Relaxed structures: amorphous SiO2/HfO2 with an oxide layer of 50% Ba and 50% Sm

Each slab has the added oxide between SiO2 below and HfO2 above. Learned potentials melted, quenched and relaxed it. DFT then relaxed only its middle, for up to 12 steps.

A slab (Ba4Hf24O106Si24Sm4), relaxed in r2SCAN:
162
Lattice="10.5 0 0 0 10.5 0 0 0 30" pbc="T T F"
O 0.8 4.905 5.477
O 2.121 7.28 5.461
O 0.813 2.128 5.822
O 10.127 7.461 5.832
O 3.674 9.359 5.766
O 4.831 1.484 5.871
O 3.021 3.514 5.938
Si 0.868 6.426 6.045
O 6.137 9.443 6.101
Si 1.425 3.586 6.226
O 0.05 10.174 6.235
Si 4.831 10.38 6.345
Si 3.241 7.932 6.433
Si 4.372 2.923 6.626
O 5.405 4.219 6.611
O 4.287 6.705 6.617
Si 9.913 8.779 6.786
O 6.742 6.724 6.854
Si 0.687 0.964 6.972
O 8.355 8.876 7.016
Si 6.857 8.357 7.097
Si 5.452 5.758 7.224
O 2.126 0.716 7.715
O 1.055 6.288 7.663
O 1.073 3.748 7.801
O 4.603 10.493 7.937
O 2.691 8.242 7.95
O 10.264 1.556 8.196
O 4.023 2.496 8.169
O 0.096 8.623 8.248
Si 3.498 0.993 8.567
Si 1.317 7.613 8.553
O 6.269 8.581 8.583
O 5.309 5.519 8.831
Si 0.381 2.865 8.955
O 9.708 3.66 9.749
O 1.489 2.352 10.031
O 1.111 7.36 10.123
O 3.618 0.887 10.187
Si 6.271 8.566 10.184
Si 4.827 5.886 10.306
O 3.235 6.033 10.41
O 5.436 7.314 10.71
O 5.594 9.897 10.743
O 7.721 8.461 10.95
Si 9.252 3.158 11.245
O 7.685 2.747 11.274
Si 2.182 6.902 11.274
Si 4.609 0.47 11.406
O 5.324 4.823 11.407
Si 1.199 1.662 11.501
O 1.409 0.048 11.648
O 10.049 1.767 11.564
O 2.732 8.261 11.927
O 5.524 1.607 12.123
O 7.771 0.248 12.26
O 1.357 6.041 12.309
Sm 9.583 6.578 12.309
Si 7.124 1.746 12.427
O 9.637 4.22 12.367
Si 7.819 9.155 12.451
O 1.833 2.445 12.724
O 7.479 5.833 12.674
Si 2.311 9.644 12.695
O 3.781 10.42 12.694
Si 5.986 5.306 12.805
O 9.17 8.682 13.139
O 6.533 8.733 13.38
O 4.993 6.496 13.489
O 7.578 2.155 13.907
Sm 1.238 4.331 13.876
O 5.901 4.199 13.97
O 1.636 9.514 14.115
Ba 9.922 0.703 14.184
Si 5.846 7.617 14.346
O 9.969 5.974 14.357
Sm 8.449 4.287 14.68
O 10.326 3.109 15.049
Ba 5.239 0.565 15.132
O 2.966 4.634 15.253
O 6.752 6.633 15.326
O 4.964 8.375 15.452
Hf 4.789 4.927 15.552
Ba 0.213 7.905 16.039
O 5.222 3.148 16.376
O 9.721 0.565 16.777
O 7.315 9.328 16.785
O 7.611 4.161 16.883
O 3.785 0.732 17.102
Ba 1.358 2.011 17.085
Hf 6.228 7.691 17.131
O 0.331 5.809 17.327
Si 6.436 3.179 17.422
O 4.967 5.852 17.363
O 6.938 1.721 17.895
Hf 8.416 10.46 18.033
O 5.066 8.571 18.41
O 9.597 8.933 18.574
O 2.696 3.849 18.749
O 10.051 3.563 18.781
Hf 4.269 10.411 18.762
O 6.041 3.783 18.925
O 7.218 7.09 18.851
Sm 8.226 5.012 18.985
Hf 0.952 5.131 18.973
O 2.612 9.411 18.999
Hf 4.291 5.239 19.264
O 2.512 6.378 19.374
O 6.39 10.39 19.557
O 8.586 1.123 19.861
O 1.224 1.507 19.885
O 4.491 1.575 19.998
O 9.964 6.188 19.956
Hf 6.609 1.91 20.134
Hf 9.786 8.106 20.341
Hf 6.202 8.341 20.271
Hf 10.013 2.423 20.421
Hf 2.796 2.654 20.445
O 4.818 6.779 20.363
Hf 2.892 8.074 20.389
O 8.045 3.531 20.753
O 1.073 3.897 20.933
O 4.287 4.06 20.903
O 1.039 8.78 20.946
O 4.468 9.271 20.937
O 8.046 8.853 20.962
O 2.785 2.595 22.531
O 6.283 2.597 22.533
O 9.784 2.592 22.535
O 2.785 7.843 22.547
O 6.283 7.845 22.547
O 9.784 7.841 22.546
O 2.784 5.122 22.732
O 6.29 5.121 22.737
O 9.787 5.12 22.733
O 2.785 10.37 22.735
O 6.288 10.37 22.737
O 9.785 10.364 22.739
Hf 1.035 4.007 23.017
Hf 4.536 4.01 23.017
Hf 8.037 4.007 23.02
Hf 1.036 9.255 23.031
Hf 4.535 9.257 23.031
Hf 8.034 9.255 23.033
Hf 2.786 1.346 24.116
Hf 6.286 1.345 24.118
Hf 9.786 1.341 24.119
Hf 2.786 6.588 24.126
Hf 6.287 6.59 24.128
Hf 9.787 6.588 24.126
O 1.036 0.197 24.549
O 4.536 0.198 24.547
O 1.038 2.636 24.488
O 4.532 2.638 24.488
O 8.031 2.634 24.49
O 1.035 5.441 24.548
O 4.535 5.442 24.546
O 1.036 7.883 24.502
O 4.534 7.883 24.502
O 8.031 7.881 24.504
O 8.036 0.196 24.552
O 8.041 5.441 24.551

A slab (Ba4Hf24O106Si24Sm4), relaxed in r2SCAN:
162
Lattice="10.5 0 0 0 10.5 0 0 0 29" pbc="T T F"
O 8.537 1.519 5.018
O 7.318 6.586 5.12
O 7.627 9.33 5.054
O 9.685 7.836 5.25
O 8.149 4.062 5.293
O 0.241 3.421 5.361
O 1.026 5.926 5.524
Si 7.677 0.293 5.749
Si 9.214 2.897 5.677
O 5.529 4.662 5.665
Si 8.112 7.9 5.684
O 2.837 4.144 5.912
Si 7.079 5.138 5.854
Si 0.442 7.311 6.103
O 6.146 0.677 6.182
Si 1.261 4.443 6.162
O 1.574 8.473 6.369
Si 4.309 4.074 6.59
O 4.557 2.524 6.903
O 8.451 0.153 7.166
O 9.367 2.627 7.275
O 7.882 7.853 7.305
O 7.405 5.312 7.446
Si 5.653 1.527 7.501
O 10.353 6.924 7.553
O 3.285 7.091 7.666
O 0.984 4.418 7.781
Si 2.449 8.462 7.752
Si 8.473 1.536 8.035
O 4.376 4.827 8.025
O 7.002 2.208 8.105
O 3.362 9.729 8.1
Si 7.291 6.694 8.294
O 5.745 7.101 8.443
Si 0.367 5.656 8.634
Si 4.351 6.326 8.601
O 5.259 0.644 8.736
O 1.428 8.681 9.066
Si 3.848 0.164 9.282
O 8.926 1.073 9.496
O 9.755 4.872 9.547
O 2.998 1.482 9.592
O 1.513 6.135 9.704
O 7.423 6.497 9.95
O 7.026 9.724 10.083
O 4.525 6.166 10.229
O 9.575 9.073 10.225
O 2.602 3.975 10.331
Si 8.522 10.294 10.389
Si 0.727 9.076 10.49
O 4.241 9.71 10.534
Si 3.343 2.607 10.743
Si 5.994 6.486 10.941
O 1.045 0.083 11.039
O 0.143 2.52 10.952
Si 9.917 3.972 10.963
O 4.884 2.752 11.068
Si 1.956 5.27 11.059
Si 5.748 9.493 11.073
O 5.877 7.979 11.583
O 8.524 3.963 11.691
O 0.983 8.049 11.683
O 0.493 4.93 11.783
O 8.496 0.323 11.922
Si 0.958 1.467 11.919
O 2.519 2.054 12.053
O 6.352 5.611 12.215
O 2.82 5.762 12.301
O 5.892 10.477 12.344
Sm 6.513 3.359 12.398
Ba 9.011 6.953 12.376
Si 7.345 0.162 13.087
O 0.548 1.389 13.454
Sm 2.158 7.423 13.574
O 7.212 1.569 13.848
O 7.687 9.378 13.96
O 5.633 3.869 14.484
O 0.164 7.973 14.469
Ba 2.552 3.233 14.55
O 8.834 5.768 14.744
Ba 9.883 10.323 15.113
O 1.586 5.814 15.244
O 3.597 7.739 15.291
Sm 6.731 5.481 15.477
Ba 5.862 8.921 15.841
O 3.904 1.352 15.94
Sm 6.209 2.178 15.887
Hf 10.156 6.678 15.857
O 8.657 8.088 16.39
O 7.867 0.772 16.626
O 7.525 3.904 16.706
Hf 2.941 6.449 16.683
O 3.072 4.427 17.129
O 5.21 6.367 17.077
O 1.146 7.097 17.53
Hf 3.72 1.138 17.885
O 5.183 2.593 17.893
O 9.237 6.1 17.892
O 4.942 10.023 17.883
O 10.027 2.732 17.975
O 10.034 9.793 18.003
Hf 8.806 0.967 18.304
Hf 8.685 8.162 18.346
Hf 8.551 4.294 18.427
O 2.021 0.307 18.528
O 6.764 7.798 18.711
Si 3.071 4.377 18.792
O 3.266 6.213 18.788
O 2.655 2.723 18.909
Hf 5.367 6.363 19.13
O 7.731 2.396 19.228
O 7.76 9.994 19.23
O 6.812 4.848 19.312
Hf 0.685 2.853 19.631
Hf 1.176 6.683 19.579
Hf 5.829 9.627 19.607
Hf 0.827 9.774 19.615
Hf 5.908 2.914 19.653
O 1.679 4.69 19.653
O 4.392 4.414 19.899
O 4.897 1.036 20.042
O 9.981 7.953 19.972
O 2.074 8.291 20.008
O 10.191 1.043 20.1
O 9.771 4.309 20.107
O 4.744 8.033 20.143
O 5.867 2.783 21.736
O 5.865 6.287 21.739
O 5.864 9.794 21.735
O 0.62 2.778 21.757
O 0.618 6.283 21.76
O 0.619 9.785 21.759
O 3.338 2.785 21.941
O 8.592 2.78 21.945
O 3.335 6.287 21.937
O 8.592 6.284 21.947
O 3.336 9.786 21.938
O 8.592 9.783 21.942
Hf 4.455 1.036 22.219
Hf 9.71 1.032 22.239
Hf 4.454 4.537 22.22
Hf 9.707 4.532 22.242
Hf 4.453 8.038 22.218
Hf 9.708 8.034 22.241
Hf 1.874 2.783 23.339
Hf 7.115 2.781 23.325
Hf 1.874 6.284 23.339
Hf 7.115 6.285 23.326
Hf 1.874 9.784 23.34
Hf 7.115 9.785 23.324
O 0.579 1.036 23.716
O 5.823 1.041 23.696
O 0.577 4.534 23.716
O 5.822 4.538 23.693
O 0.578 8.036 23.716
O 5.823 8.043 23.689
O 3.023 1.033 23.757
O 8.265 1.031 23.758
O 3.021 4.536 23.754
O 8.261 4.531 23.757
O 3.022 8.034 23.756
O 8.262 8.035 23.759

A slab (Ba4Hf24O106Si24Sm4), relaxed in r2SCAN:
162
Lattice="10.5 0 0 0 10.5 0 0 0 29" pbc="T T F"
O 0.289 7.352 5.005
O 8.168 8.371 5.004
O 5.524 9.154 5.135
O 7.539 0.433 5.163
O 8.546 5.795 5.213
O 2.95 8.216 5.21
O 7.878 3.098 5.539
Si 9.219 7.242 5.538
Si 7.068 9.426 5.605
O 3.415 0.221 5.865
O 9.895 1.526 5.932
O 10.325 4.081 5.91
Si 1.636 7.568 5.931
Si 4.06 9.236 5.864
Si 8.265 1.59 6.04
Si 8.732 4.411 6.032
O 1.94 2.366 6.059
Si 0.412 2.685 6.475
O 2.099 6.208 6.704
Si 2.875 1.327 6.909
O 1.203 8.597 7.121
O 9.375 7.399 7.155
O 7.112 9.356 7.237
O 4.313 8.902 7.416
O 7.849 1.303 7.619
O 4.19 2.051 7.555
O 8.316 4.594 7.575
Si 10.303 8.498 7.919
O 9.588 9.929 7.869
O 1.874 0.763 8.099
O 0.317 2.795 8.104
O 5.764 4.244 8.104
O 3.12 4.274 8.129
Si 2.657 5.803 8.179
Si 8.041 10.284 8.205
Si 4.426 3.384 8.458
O 3.954 6.67 8.635
Si 7.296 4.262 8.769
Si 4.566 8.155 8.855
Si 0.909 1.69 9.074
O 1.547 5.968 9.35
O 6.078 7.862 9.361
O 0.025 8.144 9.465
O 7.872 3.022 9.688
O 7.297 5.521 9.696
O 7.7 10.1 9.761
O 10.084 1.314 9.952
O 3.811 9.01 10.034
O 4.326 3.234 10.078
O 1.851 2.343 10.177
Si 6.808 6.848 10.438
Si 8.983 2.392 10.708
O 8.296 7.437 10.814
Si 2.952 3.2 10.944
Si 9.814 7.884 10.882
Si 1.738 6.102 10.953
Si 8.077 10.13 11.359
O 2.282 4.618 11.451
O 2.884 7.088 11.477
O 0.287 6.7 11.566
Si 3.329 8.693 11.572
O 9.577 9.36 11.598
O 8.314 1.227 11.68
O 9.74 3.346 11.726
O 5.983 6.476 11.706
O 3.288 2.228 12.164
O 2.067 9.512 12.171
O 7.048 9.656 12.447
Ba 0.471 0.88 12.722
O 4.394 8.789 12.79
Ba 4.804 6.247 13.701
Si 3.302 2.242 13.769
Ba 9.788 4.902 13.84
O 4.345 3.436 14.154
O 3.87 0.834 14.282
O 1.812 2.565 14.268
Sm 6.036 10.433 14.252
Sm 2.873 9.171 14.478
O 2.397 6.96 14.734
O 1.13 10.435 15.383
O 6.12 2.07 15.582
Si 5.129 3.35 15.594
O 8.064 6.623 15.587
O 5.014 8.912 15.576
O 5.817 4.796 15.68
O 7.89 10.485 15.659
O 8.295 3.693 15.781
O 0.865 4.76 15.98
Hf 1.563 6.512 16.411
Sm 1.523 2.608 16.514
Hf 8.069 1.828 16.566
O 0.092 7.876 16.611
O 3.944 3.317 16.736
Hf 7.504 5.207 16.759
Sm 8.293 8.517 16.796
O 9.975 2.098 17.093
O 2.699 8.487 17.077
Hf 1.05 9.7 17.148
Hf 4.739 8.815 17.575
O 6.308 7.543 17.826
O 2.318 0.604 17.913
O 9.693 10.136 17.901
O 9.084 5.455 18.112
O 2.639 5.884 18.084
O 5.758 10.395 18.061
O 5.849 5.009 18.344
O 7.351 2.216 18.372
Hf 3.913 4.191 18.597
O 2.092 3.145 18.896
O 8.511 8.165 19.237
O 4.228 7.894 19.401
O 4.558 2.537 19.477
Ba 9.756 3.024 19.515
O 0.706 8.159 19.542
Hf 6.066 1.13 19.566
Hf 5.93 6.539 19.611
Hf 2.683 1.365 19.706
Hf 9.535 6.521 19.683
Hf 2.403 7.009 19.771
Hf 9.608 9.748 19.789
O 0.787 0.443 20.245
O 4.167 5.512 20.25
O 4.26 0.217 20.293
O 7.877 0.249 20.264
O 0.807 5.605 20.257
O 7.738 5.726 20.323
O 2.537 1.611 21.901
O 6.034 1.608 21.9
O 9.537 1.606 21.9
O 2.53 6.859 21.896
O 6.036 6.857 21.898
O 9.539 6.856 21.898
O 2.535 4.333 22.091
O 6.037 4.331 22.091
O 9.536 4.328 22.087
O 2.537 9.585 22.092
O 6.036 9.581 22.09
O 9.536 9.581 22.089
Hf 0.787 0.201 22.383
Hf 4.287 0.202 22.384
Hf 7.787 0.199 22.382
Hf 4.286 5.449 22.379
Hf 7.788 5.448 22.38
Hf 0.785 5.451 22.38
Hf 2.535 2.865 23.484
Hf 6.036 2.863 23.483
Hf 9.536 2.864 23.482
Hf 2.534 8.113 23.48
Hf 6.035 8.114 23.48
Hf 9.536 8.113 23.481
O 4.282 6.824 23.847
O 7.788 6.822 23.85
O 0.786 1.573 23.855
O 4.287 1.574 23.856
O 7.785 1.572 23.852
O 0.784 4.015 23.909
O 4.285 4.015 23.909
O 7.787 4.014 23.91
O 0.785 6.822 23.854
O 0.785 9.264 23.91
O 4.286 9.264 23.909
O 7.785 9.263 23.909

A slab (Ba4Hf24O106Si24Sm4), relaxed in r2SCAN:
162
Lattice="10.5 0 0 0 10.5 0 0 0 30" pbc="T T F"
O 8.62 4.161 5.414
O 5.714 4.137 5.607
O 0.747 5.16 5.572
O 2.702 7.331 5.7
O 5.277 7.773 5.886
O 3.892 2.138 6.034
O 7.341 6.293 6.024
Si 7.195 4.681 6.085
Si 10.064 4.243 6.234
O 3.81 9.864 6.212
O 3.202 4.806 6.323
Si 2.022 5.938 6.289
Si 4.367 3.67 6.457
Si 3.845 8.242 6.454
O 0.061 2.708 6.583
Si 6.628 7.547 6.74
O 7.486 8.92 6.672
O 9.301 0.423 6.853
Si 3.911 0.792 6.992
Si 8.727 9.537 7.504
O 7.202 4.192 7.623
O 9.757 8.275 7.586
Si 9.943 1.676 7.707
O 9.688 4.899 7.685
O 1.394 6.51 7.672
O 2.667 0.768 8.003
O 5.21 1.019 7.988
O 4.679 3.568 8.046
O 3.847 7.892 8.058
O 6.277 7.185 8.307
Si 0.535 7.675 8.392
Si 8.517 4.153 8.542
O 1.433 8.998 8.636
O 8.979 2.593 8.659
O 0.371 0.977 8.839
Si 1.675 0.043 9.04
Si 5.148 2.332 8.975
O 8.257 10.079 8.954
Si 4.896 7.31 9.165
O 8.252 5.155 9.748
O 6.524 2.606 9.855
O 0.184 7.095 9.89
O 4.944 8.692 9.987
O 4.106 1.961 10.185
O 4.673 6.083 10.159
O 2.222 0.173 10.544
Si 8.171 10.022 10.58
O 9.271 8.933 11.01
O 8.337 1.039 11.13
Si 3.418 0.991 11.304
Si 7.283 2.299 11.312
Si 8.131 5.142 11.334
Si 10.06 7.559 11.317
O 6.859 9.523 11.423
Si 5.314 9.063 11.485
O 8.269 3.58 11.722
Si 5.133 6.1 11.74
O 6.702 5.675 11.867
O 9.197 6.253 11.898
O 4.358 10.266 11.942
O 5.151 7.654 12.304
O 6.3 2.027 12.527
O 0.592 7.964 12.513
O 3.001 1.768 12.622
O 4.18 5.181 12.579
O 0.345 0.074 13.596
Sm 4.606 3.186 13.714
Si 0.038 9.014 13.782
O 8.993 8.658 13.951
Ba 2.493 6.592 14.101
Sm 2.656 0.045 14.447
Ba 7.999 0.524 14.386
Ba 7.59 6.667 14.65
O 3.946 8.783 14.601
O 6.472 4.159 14.696
O 1.104 8.633 14.982
O 4.14 1.528 15.199
O 3.583 4.545 15.381
Si 7.033 3.714 16.136
O 0.044 6.486 16.181
O 7.04 8.974 16.241
O 7.029 2.104 16.339
O 8.436 4.527 16.322
Sm 4.679 8.698 16.644
O 2.742 7.003 16.831
O 9.63 9.055 16.924
O 5.472 6.6 16.999
Hf 1.032 8.239 17.037
O 2.672 9.906 16.989
Hf 3.813 5.321 17.113
Sm 4.772 2.054 17.196
O 5.901 4.178 17.309
Si 8.156 8.663 17.358
Hf 9.649 5.55 17.596
O 8.077 7.048 17.849
O 5.116 0.052 18.202
O 3.438 3.615 18.188
Hf 6.398 5.846 18.637
O 0.365 4.357 18.654
O 0.456 7 18.754
O 7.779 9.339 18.814
O 1.073 9.551 18.824
O 7.985 4.71 18.992
O 4.021 8.387 19.123
Hf 3.047 10.169 19.056
O 4.39 5.592 19.356
Hf 6.646 0.432 19.519
O 5.817 2.298 19.6
O 3.156 1.553 19.707
O 8.296 1.589 19.857
Hf 4.047 3.418 20.128
Ba 0.423 1.729 20.288
Hf 0.636 5.354 20.323
O 6.305 7.077 20.267
Hf 7.655 3.369 20.445
Hf 0.701 8.379 20.426
Hf 4.104 7.208 20.611
Hf 8.002 8.13 20.595
O 2.13 6.831 20.758
O 9.582 6.909 20.756
O 2.308 4.204 20.911
O 9.552 4.14 21.016
O 5.918 4.327 20.98
O 9.533 9.528 20.97
O 2.371 9.566 20.969
O 6.261 9.722 20.976
O 0.716 3.012 22.6
O 4.214 3.017 22.597
O 7.722 3.012 22.6
O 0.719 8.261 22.608
O 4.218 8.266 22.605
O 7.727 8.261 22.608
O 0.715 0.289 22.803
O 4.216 0.291 22.797
O 7.719 0.288 22.802
O 0.717 5.54 22.801
O 4.219 5.544 22.793
O 7.719 5.541 22.797
Hf 2.468 4.429 23.081
Hf 5.968 4.431 23.081
Hf 9.468 4.427 23.085
Hf 2.465 9.678 23.09
Hf 5.966 9.679 23.089
Hf 9.468 9.676 23.094
Hf 0.715 1.767 24.188
Hf 4.215 1.767 24.182
Hf 7.717 1.764 24.186
Hf 0.718 7.012 24.192
Hf 4.22 7.014 24.187
Hf 7.721 7.011 24.191
O 2.466 0.621 24.612
O 5.964 0.621 24.61
O 9.465 0.619 24.616
O 2.465 3.062 24.556
O 5.964 3.061 24.552
O 9.466 3.061 24.561
O 2.472 5.867 24.609
O 5.968 5.867 24.608
O 9.467 5.866 24.613
O 2.467 8.31 24.564
O 5.97 8.309 24.561
O 9.471 8.308 24.57

A slab (Ba4Hf24O106Si24Sm4), relaxed in r2SCAN:
162
Lattice="10.5 0 0 0 10.5 0 0 0 29" pbc="T T F"
O 6.755 5.609 5.181
O 3.919 6.022 5.171
O 9.316 6.219 5.189
O 10.026 8.776 5.188
O 8.464 3.611 5.356
O 1.366 6.71 5.354
O 8.96 0.891 5.57
Si 8.218 5.173 5.755
Si 10.4 7.28 5.755
O 2.693 2.35 5.868
O 5.055 3.831 5.922
Si 5.292 5.45 5.855
O 0.951 0.298 6.035
Si 9.948 10.167 6.038
Si 2.692 6.386 6.206
Si 8.991 2.382 6.274
Si 4.161 2.634 6.54
O 0.071 2.704 6.547
O 4.995 1.237 6.563
Si 1.38 1.749 6.634
O 3.12 7.67 7.1
O 5.401 6.365 7.222
O 5.299 9.043 7.174
O 2.547 5.173 7.299
O 8.339 5.241 7.374
O 10.437 7.407 7.386
O 9.418 9.768 7.536
O 8.08 2.36 7.628
Si 5.199 0.071 7.689
Si 4.609 7.704 7.757
O 3.86 3.095 8.062
O 1.715 1.569 8.197
O 6.625 0.3 8.396
Si 9.597 8.398 8.386
Si 3.162 4.442 8.626
O 3.906 0.121 8.667
O 8.208 7.57 8.655
Si 8.342 5.941 8.814
Si 7.736 1.4 8.899
Si 2.638 0.94 9.354
O 6.867 5.582 9.428
O 4.912 7.613 9.357
O 9.098 0.823 9.641
O 1.895 4.292 9.646
O 4.286 5.161 9.555
O 9.373 5.244 9.823
O 10.195 8.896 9.792
O 6.867 2.308 9.891
Si 5.483 6.173 9.985
O 1.424 0.256 10.235
O 3.408 1.926 10.351
Si 10.273 10.428 10.411
Si 1.746 4.697 11.216
Si 9.115 4.795 11.399
Si 6.785 2.541 11.492
O 2.328 6.172 11.499
O 5.799 6.524 11.532
O 8.128 3.523 11.712
Si 3.778 2.504 11.826
O 5.271 3.173 11.773
O 0.2 4.508 11.795
O 10.127 0.04 11.994
O 2.608 3.627 12.109
O 8.411 6.053 12.112
O 2.809 8.803 12.058
Ba 5.401 9.44 12.158
O 6.871 1.204 12.349
Si 2.678 7.307 12.661
O 3.591 1.245 12.823
Si 6.941 6.454 12.76
Sm 1.608 10.473 13.05
O 7.108 7.952 13.33
O 3.959 7.042 13.575
O 1.32 7.201 13.576
O 6.527 5.367 13.871
Ba 8.563 1.582 14.309
Ba 1.169 4.383 14.624
O 9.215 4.043 14.69
O 1.079 1.449 14.77
O 3.655 4.116 14.966
Si 1.072 7.695 15.132
O 1.585 9.265 15.145
Ba 4.373 1.838 15.363
O 10.055 7.263 15.393
Sm 8.134 8.482 15.408
Hf 7.681 4.772 15.525
Sm 4.461 5.958 15.483
O 6.734 3.096 15.755
O 6.535 10.115 15.818
O 9.543 10.241 15.751
O 6.834 6.67 16.11
O 2.093 6.778 16.059
Hf 0.787 0.355 16.361
O 2.415 1.469 17.391
O 10.358 1.744 17.624
O 7.958 4.888 17.624
O 5.098 1.174 17.772
O 2.646 4.672 17.797
O 0.143 4.756 17.767
O 5.302 5.039 17.763
O 5.21 8.213 17.802
Hf 6.366 10.017 17.759
O 0.408 8.186 17.858
Hf 1.358 6.401 18.011
O 7.89 8.522 17.96
Sm 6.642 2.932 18.08
Hf 1.448 3.067 18.213
Hf 6.678 6.622 18.18
O 7.747 0.83 18.387
O 2.843 9.924 19.242
Hf 3.834 1.142 19.336
Hf 4.045 4.785 19.332
Hf 9.255 4.814 19.318
O 2.886 6.718 19.251
Hf 9.514 8.231 19.261
Hf 9.352 1.415 19.369
Hf 4.032 8.375 19.447
O 8.181 6.552 19.543
O 2.836 2.916 19.617
O 8.219 3.128 19.617
O 0.2 3.073 19.841
O 5.283 3.134 19.828
O 0.179 6.481 19.793
O 5.394 10.039 19.815
O 10.161 10.078 19.795
O 5.384 6.538 19.858
O 4.187 1.304 21.485
O 9.437 1.31 21.482
O 4.19 4.805 21.485
O 9.44 4.811 21.484
O 4.192 8.31 21.488
O 9.444 8.303 21.485
O 1.462 1.304 21.678
O 6.711 1.306 21.681
O 1.465 4.805 21.68
O 6.715 4.806 21.679
O 1.47 8.304 21.679
O 6.718 8.303 21.68
Hf 0.348 3.055 21.965
Hf 5.597 3.056 21.968
Hf 0.35 6.556 21.969
Hf 5.601 6.555 21.969
Hf 0.35 10.053 21.965
Hf 5.598 10.054 21.97
Hf 2.933 1.303 23.067
Hf 8.182 1.305 23.066
Hf 2.933 4.803 23.069
Hf 8.185 4.805 23.068
Hf 2.936 8.304 23.07
Hf 8.187 8.304 23.069
O 4.224 3.054 23.437
O 9.475 3.057 23.434
O 4.228 6.552 23.438
O 9.478 6.555 23.44
O 4.228 10.056 23.442
O 9.477 10.057 23.433
O 1.784 3.052 23.495
O 7.034 3.057 23.496
O 1.786 6.555 23.498
O 7.037 6.554 23.498
O 1.785 10.053 23.494
O 7.036 10.053 23.495

A slab (Ba4Hf24O106Si24Sm4), relaxed in r2SCAN:
162
Lattice="10.5 0 0 0 10.5 0 0 0 30" pbc="T T F"
O 10.09 9.16 5.429
O 9.346 1.275 5.513
O 10.116 6.56 5.498
O 9.196 4.045 5.644
O 2.081 8.043 5.738
Si 0.441 7.893 6.01
O 7.469 5.895 6.179
Si 9.2 10.285 6.205
Si 9.087 5.543 6.29
O 4.703 9.292 6.328
O 7.614 9.796 6.301
Si 9.341 2.633 6.433
O 5.853 1.203 6.495
O 4.55 5.86 6.485
Si 3.198 8.731 6.81
Si 6.062 10.117 6.84
O 5.995 3.833 6.956
Si 6.083 5.442 6.952
O 0.166 2.857 7.336
Si 6.465 2.39 7.438
O 8.076 2.392 7.413
O 2.293 9.936 7.404
O 10.027 10.475 7.61
Si 3.392 6.002 7.686
O 0.282 7.858 7.651
O 1.754 5.787 7.753
O 9.614 5.577 7.866
O 3.493 7.612 7.963
Si 1.002 10.329 8.304
O 6.267 6.156 8.395
Si 0.398 6.431 8.462
O 6.15 9.936 8.456
O 3.85 4.76 8.656
O 1.461 1.271 8.885
Si 0.568 2.601 8.878
O 6.029 2.026 8.956
O 1.497 3.751 9.507
Si 6.316 0.558 9.573
O 0.957 9.454 9.693
Si 3.064 3.953 9.827
O 9.801 2.347 9.907
Si 6.107 6.716 9.938
O 0.538 6.457 10.032
O 3.807 2.562 10.087
O 7.802 0.544 10.174
O 6.891 8.028 10.279
O 4.473 6.971 10.476
O 5.101 0.431 10.637
Si 9.002 1.358 10.905
O 6.061 5.311 10.952
O 3.28 4.732 11.226
Si 4.544 1.839 11.313
Si 0.647 9.609 11.271
O 9.881 0.119 11.488
Si 4.549 5.691 11.525
O 8.855 6.51 11.553
Si 10.458 6.548 11.592
O 0.183 8.203 11.898
O 5.855 2.482 12.017
O 8.368 2.137 12.188
Ba 4.376 9.026 12.181
O 1.867 10.147 12.156
Sm 8.1 8.609 12.311
O 3.486 1.5 12.43
O 0.554 5.559 12.658
O 6.289 7.368 12.776
O 6.762 0.056 12.905
Si 6.943 1.63 12.953
Ba 8.065 4.826 13.105
O 4.328 5.913 13.118
Si 2.374 0.732 13.347
O 1.279 1.698 13.916
Si 5.471 6.789 14.012
O 7.039 2.277 14.441
Ba 2.382 4.114 14.424
O 8.191 8.395 14.434
O 3.182 10.316 14.404
O 4.597 7.969 14.684
O 4.476 2.885 14.754
O 6.305 5.778 14.908
Si 5.7 2.333 15.566
O 5.575 0.703 15.962
Hf 4.343 9.515 15.996
Sm 7.642 9.72 16.016
Ba 1.017 0.749 16.427
O 6.232 3.253 16.806
O 9.594 9.699 16.775
O 2.222 3.275 16.868
O 2.716 9.177 16.948
O 5.807 8.458 17
Sm 6.5 5.929 17.126
O 5.002 5.116 18.509
O 7.576 7.307 18.583
O 0.546 2.174 18.693
O 7.844 4.707 18.678
O 7.879 2.138 18.754
Hf 2.255 3.379 18.751
O 0.549 4.699 18.799
Sm 9.627 8.71 18.807
O 7.576 9.944 18.754
O 0.959 10.127 18.81
O 4.409 10.165 18.797
O 4.212 2.536 18.885
Hf 6.099 3.264 18.935
Hf 2.622 8.937 18.965
Hf 9.448 3.336 19.246
O 1.279 7.465 19.21
Hf 5.988 8.693 19.189
O 4.096 7.572 19.275
Hf 7.776 0.73 20.32
Hf 4.235 0.975 20.34
Hf 4.516 5.912 20.309
Hf 0.678 5.962 20.325
Hf 7.806 6.052 20.309
Hf 0.728 0.838 20.38
O 9.495 7.083 20.447
O 6.06 1.9 20.489
O 2.408 1.992 20.456
O 2.628 4.972 20.525
O 6.138 7.18 20.644
O 9.502 1.968 20.71
O 6.1 4.572 20.751
O 9.471 4.614 20.829
O 2.612 9.914 20.805
O 6.06 9.906 20.843
O 9.532 9.952 20.752
O 0.804 0.559 22.457
O 4.315 0.554 22.462
O 7.815 0.558 22.459
O 0.799 5.807 22.454
O 4.314 5.803 22.456
O 7.803 5.809 22.457
O 0.804 3.283 22.648
O 4.307 3.277 22.646
O 7.805 3.282 22.65
O 0.809 8.533 22.644
O 4.312 8.53 22.649
O 7.811 8.532 22.654
Hf 2.556 4.397 22.935
Hf 6.056 4.401 22.94
Hf 9.553 4.401 22.938
Hf 2.56 9.649 22.941
Hf 6.063 9.649 22.943
Hf 9.56 9.653 22.941
Hf 0.805 1.816 24.039
Hf 4.308 1.816 24.041
Hf 7.807 1.816 24.04
Hf 0.806 7.067 24.034
Hf 4.309 7.063 24.038
Hf 7.809 7.064 24.042
O 2.557 0.524 24.408
O 6.064 0.525 24.412
O 9.56 0.525 24.415
O 2.557 5.774 24.4
O 6.058 5.774 24.413
O 9.554 5.775 24.41
O 2.556 2.965 24.465
O 6.053 2.967 24.469
O 9.555 2.967 24.467
O 2.557 8.214 24.466
O 6.057 8.215 24.471
O 9.563 8.216 24.467
